Relaxed structures: P41212 SiO2(100) on R-3m RbLuO2(10-14)

3 cells of SiO2(100) on 4 of RbLuO2(10-14), with [001] along [1-210]; the film is strained by +1.3% and −1.8% in the plane and +0.1% along its normal. The learned potential PET-MAD placed the film on the substrate, for up to three pairs of terminations. DFT then relaxed up to 6 Å on each side of the interface, with the rest of the substrate held and the rest of the film rigid, and the same atoms of each slab alone.

The strained slab of P41212 SiO2(100) alone (96 O and 48 Si atoms), relaxed in r2SCAN+rVV10:
144
Lattice="6.7329 0 0 0 15.0524 0 0 0 32" pbc="T T F"
O 4.369 4.407 6.848
O 2.022 9.016 6.97
O 4.706 9.583 7.197
O 4.19 12.29 7.174
O 2.639 14.639 7.33
O 3.871 7.029 7.381
Si 5.111 11.061 7.467
Si 3.354 8.598 7.586
Si 4.707 5.761 7.802
Si 3.776 13.771 7.891
O 6.268 6.174 8.009
O 6.55 11.369 8.028
O 0.354 1.265 8.14
O 5.233 14.518 8.11
O 4.69 2.088 8.243
Si 4.016 3.5 8.162
Si 5.624 0.861 8.744
O 2.474 3.064 8.781
O 4.238 4.799 9.142
Si 1.401 1.723 9.224
O 3.421 8.743 9.253
Si 0.268 6.557 9.41
O 3.449 13.279 9.45
O 1.48 5.473 9.634
O 0.852 8.027 9.612
Si 0.379 11.582 9.554
O 0.807 13.133 9.742
O 1.578 10.571 9.895
O 2.1 0.534 10.007
Si 1.802 4.017 10.138
Si 2.061 9.027 10.062
Si 2.159 13.935 10.144
O 0.673 2.862 10.193
O 5.687 0.94 10.376
O 5.883 6.27 10.515
O 5.819 11.212 10.455
O 2.569 3.903 11.52
O 2.418 8.776 11.633
O 2.364 13.769 11.737
Si 5.393 0.921 11.991
Si 5.393 5.938 11.991
Si 5.393 10.956 11.991
O 4.961 4.398 12.201
O 4.961 9.415 12.201
O 4.961 14.433 12.201
O 4.153 1.89 12.346
O 4.153 6.908 12.346
O 4.153 11.925 12.346
Si 3.717 3.43 12.552
Si 3.717 8.447 12.552
Si 3.717 13.465 12.552
O 6.661 1.259 12.928
O 6.661 6.277 12.928
O 6.661 11.294 12.928
O 3.288 3.645 14.091
O 3.288 8.662 14.091
O 3.288 13.68 14.091
Si 0.348 1.476 14.47
Si 0.348 6.493 14.47
Si 0.348 11.511 14.47
O 0.777 3.017 14.68
O 0.777 8.034 14.68
O 0.777 13.052 14.68
O 1.587 0.506 14.825
O 1.587 5.523 14.825
O 1.587 10.541 14.825
Si 2.021 3.984 15.031
Si 2.021 9.001 15.031
Si 2.021 14.018 15.031
O 5.812 1.137 15.406
O 5.812 6.154 15.406
O 5.812 11.172 15.406
O 2.45 3.767 16.569
O 2.45 8.784 16.569
O 2.45 13.802 16.569
Si 5.393 0.921 16.948
Si 5.393 5.938 16.948
Si 5.393 10.956 16.948
O 4.961 4.398 17.158
O 4.961 9.415 17.158
O 4.961 14.433 17.158
O 4.153 1.89 17.303
O 4.153 6.908 17.303
O 4.153 11.925 17.303
Si 3.717 3.43 17.509
Si 3.717 8.447 17.509
Si 3.717 13.465 17.509
O 6.661 1.259 17.885
O 6.661 6.277 17.885
O 6.661 11.294 17.885
O 3.288 3.645 19.047
O 3.288 8.662 19.047
O 3.288 13.68 19.047
Si 0.348 1.476 19.426
Si 0.348 6.493 19.426
Si 0.348 11.511 19.426
O 0.777 3.017 19.637
O 0.777 8.034 19.637
O 0.777 13.052 19.637
O 1.587 0.506 19.782
O 1.587 5.523 19.782
O 1.587 10.541 19.782
Si 2.021 3.984 19.988
Si 2.021 9.001 19.988
Si 2.021 14.018 19.988
O 5.812 1.137 20.363
O 5.812 6.154 20.363
O 5.812 11.172 20.363
O 2.454 3.79 21.537
O 2.454 8.807 21.537
O 2.454 13.825 21.537
Si 5.433 0.949 21.922
Si 5.433 5.966 21.922
Si 5.433 10.983 21.922
O 4.169 1.911 22.238
O 4.981 4.425 22.157
O 4.169 6.928 22.238
O 4.981 9.442 22.157
O 4.169 11.946 22.238
O 4.981 14.46 22.157
Si 3.751 3.44 22.444
Si 3.751 8.457 22.444
Si 3.751 13.475 22.444
O 0.003 1.309 22.802
O 0.003 6.326 22.802
O 0.003 11.344 22.802
O 3.175 3.653 23.971
O 3.175 8.671 23.971
O 3.175 13.688 23.971
Si 0.013 1.424 24.467
Si 1.737 4.043 24.467
Si 0.013 6.442 24.467
Si 1.737 9.061 24.467
Si 0.013 11.459 24.467
Si 1.737 14.078 24.467
O 0.652 2.963 24.732
O 0.652 7.98 24.732
O 0.652 12.998 24.732
O 1.423 0.516 24.803
O 1.423 5.533 24.803
O 1.423 10.551 24.803
O 5.441 1.074 25.169
O 5.441 6.091 25.169
O 5.441 11.109 25.169
